Relaxed structures: R-3m RbTbSe2(0001) on P63/mmc MoTe2(0001)

6 cells of RbTbSe2(0001) on 8 of MoTe2(0001), with [1-100] along [11-20]; the film is strained by −2.9% and −2.9% in the plane and +2.0% along its normal. The learned potential PET-MAD placed the film on the substrate, for up to three pairs of terminations. DFT then relaxed up to 6 Å on each side of the interface, with the rest of the substrate held and the rest of the film rigid, and the same atoms of each slab alone.

The interface (32 Mo, 18 Rb, 36 Se, 18 Tb and 64 Te atoms), relaxed in r2SCAN+rVV10:
168
Lattice="7.0916 0 0 0 12.2831 0 0 0 64.8" pbc="T T F"
Te 1.768 1.024 6.508
Te 5.314 1.024 6.508
Te 3.541 4.094 6.508
Te 7.087 4.094 6.508
Te 1.768 7.165 6.508
Te 5.314 7.165 6.508
Te 3.541 10.236 6.508
Te 7.087 10.236 6.508
Mo 3.539 2.048 8.298
Mo 7.085 2.048 8.298
Mo 1.766 5.119 8.298
Mo 5.312 5.119 8.298
Mo 3.539 8.19 8.298
Mo 7.085 8.19 8.298
Mo 1.766 11.26 8.298
Mo 5.312 11.26 8.298
Te 1.767 1.024 10.092
Te 5.313 1.024 10.092
Te 3.54 4.094 10.092
Te 7.086 4.094 10.092
Te 1.767 7.165 10.092
Te 5.313 7.165 10.092
Te 3.54 10.236 10.092
Te 7.086 10.236 10.092
Te 0 2.047 13.57
Te 3.546 2.047 13.57
Te 1.773 5.118 13.57
Te 5.319 5.118 13.57
Te 0 8.189 13.57
Te 3.546 8.189 13.57
Te 1.773 11.259 13.57
Te 5.319 11.259 13.57
Mo 1.773 1.024 15.365
Mo 5.319 1.024 15.365
Mo 0 4.094 15.365
Mo 3.546 4.094 15.365
Mo 1.773 7.165 15.365
Mo 5.319 7.165 15.365
Mo 0 10.236 15.365
Mo 3.546 10.236 15.365
Te 0 2.047 17.16
Te 3.546 2.047 17.16
Te 1.773 5.118 17.16
Te 5.319 5.118 17.16
Te 0 8.189 17.16
Te 3.546 8.189 17.16
Te 1.773 11.259 17.16
Te 5.319 11.259 17.16
Te 1.773 1.024 20.689
Te 5.319 1.024 20.689
Te 0 4.094 20.689
Te 3.546 4.094 20.689
Te 1.773 7.165 20.689
Te 5.319 7.165 20.689
Te 0 10.236 20.689
Te 3.546 10.236 20.689
Mo 0 2.047 22.485
Mo 3.546 2.047 22.485
Mo 1.773 5.118 22.485
Mo 5.319 5.118 22.485
Mo 0 8.189 22.485
Mo 3.546 8.189 22.485
Mo 1.773 11.259 22.485
Mo 5.319 11.259 22.485
Te 1.773 1.024 24.28
Te 5.319 1.024 24.28
Te 0 4.094 24.28
Te 3.546 4.094 24.28
Te 1.773 7.165 24.28
Te 5.319 7.165 24.28
Te 0 10.236 24.28
Te 3.546 10.236 24.28
Te 3.552 2.041 27.747
Te 5.322 5.128 27.737
Te 7.089 2.044 27.761
Te 1.789 5.123 27.753
Te 3.555 8.202 27.754
Te 7.09 8.196 27.766
Te 1.78 11.259 27.776
Te 5.322 11.258 27.764
Mo 3.576 4.083 29.542
Mo 7.083 4.111 29.535
Mo 1.791 7.181 29.545
Mo 1.786 1.037 29.555
Mo 5.307 1.016 29.559
Mo 5.309 7.158 29.555
Mo 3.562 10.233 29.57
Mo 7.087 10.244 29.566
Te 7.084 2.068 31.314
Te 1.794 5.114 31.294
Te 5.327 5.118 31.348
Te 0.001 8.175 31.329
Te 1.78 11.271 31.341
Te 3.55 2.055 31.355
Te 3.549 8.187 31.359
Te 5.324 11.265 31.369
Rb 1.089 1.26 34.736
Rb 0.997 9.487 34.737
Rb 0.853 5.397 34.78
Se 5.692 1.287 36.893
Se 2.159 3.345 36.935
Se 2.154 7.422 36.942
Se 5.678 9.466 36.913
Se 2.179 11.511 36.943
Se 5.646 5.382 36.956
Tb 3.355 1.288 38.515
Tb 6.856 3.327 38.519
Tb 3.327 5.381 38.548
Tb 6.854 7.429 38.531
Tb 3.349 9.467 38.53
Tb 6.864 11.521 38.506
Se 0.975 1.282 40.14
Se 0.969 9.478 40.148
Se 4.515 11.524 40.149
Se 4.507 3.325 40.163
Se 0.955 5.376 40.163
Se 4.504 7.429 40.177
Rb 5.693 1.284 42.564
Rb 2.147 3.332 42.564
Rb 5.693 5.379 42.564
Rb 2.147 7.426 42.564
Rb 5.693 9.473 42.564
Rb 2.147 11.52 42.564
Se 3.328 1.285 44.974
Se 6.874 3.332 44.974
Se 3.328 5.379 44.974
Se 6.874 7.426 44.974
Se 3.328 9.473 44.974
Se 6.874 11.521 44.974
Tb 0.966 1.285 46.592
Tb 4.512 3.332 46.592
Tb 0.966 5.379 46.592
Tb 4.512 7.426 46.592
Tb 0.966 9.473 46.592
Tb 4.512 11.521 46.592
Se 5.693 1.284 48.209
Se 2.147 3.331 48.209
Se 5.693 5.378 48.209
Se 2.147 7.426 48.209
Se 5.693 9.473 48.209
Se 2.147 11.52 48.209
Rb 3.329 1.284 50.62
Rb 6.875 3.332 50.62
Rb 3.329 5.379 50.62
Rb 6.875 7.426 50.62
Rb 3.329 9.473 50.62
Rb 6.875 11.52 50.62
Se 0.965 1.285 53.031
Se 4.51 3.332 53.031
Se 0.965 5.379 53.031
Se 4.51 7.426 53.031
Se 0.965 9.473 53.031
Se 4.51 11.521 53.031
Tb 5.677 1.281 54.641
Tb 2.163 3.329 54.645
Tb 5.677 5.375 54.641
Tb 2.163 7.424 54.645
Tb 5.677 9.47 54.641
Tb 2.163 11.518 54.645
Se 3.35 1.284 56.247
Se 6.858 3.329 56.24
Se 3.35 5.378 56.247
Se 6.858 7.424 56.24
Se 3.35 9.472 56.247
Se 6.858 11.518 56.24
Rb 0.972 1.279 58.383
Rb 0.972 5.373 58.383
Rb 0.972 9.467 58.383

The strained slab of R-3m RbTbSe2(0001) alone (18 Rb, 36 Se and 18 Tb atoms), relaxed in r2SCAN+rVV10:
72
Lattice="7.0916 0 0 0 12.2831 0 0 0 38.4" pbc="T T F"
Rb 0.96 1.284 7.467
Rb 0.96 5.378 7.467
Rb 0.96 9.472 7.467
Se 5.666 1.283 9.525
Se 2.172 3.331 9.537
Se 5.666 5.378 9.525
Se 2.172 7.425 9.537
Se 5.666 9.472 9.525
Se 2.172 11.52 9.537
Tb 6.855 3.33 11.141
Tb 6.855 7.425 11.141
Tb 6.855 11.519 11.141
Tb 3.35 1.284 11.155
Tb 3.35 5.378 11.155
Tb 3.35 9.472 11.155
Se 0.97 1.283 12.748
Se 0.97 5.378 12.748
Se 0.97 9.472 12.748
Se 4.509 3.33 12.768
Se 4.509 7.425 12.768
Se 4.509 11.519 12.768
Rb 5.695 1.282 15.159
Rb 2.149 3.329 15.159
Rb 5.695 5.376 15.159
Rb 2.149 7.424 15.159
Rb 5.695 9.471 15.159
Rb 2.149 11.518 15.159
Se 3.33 1.282 17.57
Se 6.876 3.329 17.57
Se 3.33 5.377 17.57
Se 6.876 7.424 17.57
Se 3.33 9.471 17.57
Se 6.876 11.518 17.57
Tb 0.968 1.282 19.187
Tb 4.514 3.329 19.187
Tb 0.968 5.377 19.187
Tb 4.514 7.424 19.187
Tb 0.968 9.471 19.187
Tb 4.514 11.518 19.187
Se 5.695 1.282 20.804
Se 2.149 3.329 20.804
Se 5.695 5.376 20.804
Se 2.149 7.423 20.804
Se 5.695 9.47 20.804
Se 2.149 11.518 20.804
Rb 3.331 1.282 23.215
Rb 6.877 3.329 23.215
Rb 3.331 5.376 23.215
Rb 6.877 7.424 23.215
Rb 3.331 9.471 23.215
Rb 6.877 11.518 23.215
Se 0.967 1.282 25.625
Se 4.512 3.329 25.625
Se 0.967 5.377 25.625
Se 4.512 7.424 25.625
Se 0.967 9.471 25.625
Se 4.512 11.518 25.625
Tb 5.679 1.279 27.236
Tb 2.165 3.327 27.241
Tb 5.679 5.373 27.236
Tb 2.165 7.421 27.241
Tb 5.679 9.467 27.236
Tb 2.165 11.516 27.241
Se 3.352 1.281 28.842
Se 6.86 3.327 28.835
Se 3.352 5.376 28.842
Se 6.86 7.421 28.835
Se 3.352 9.47 28.842
Se 6.86 11.516 28.835
Rb 0.974 1.276 30.978
Rb 0.974 5.371 30.978
Rb 0.974 9.465 30.978
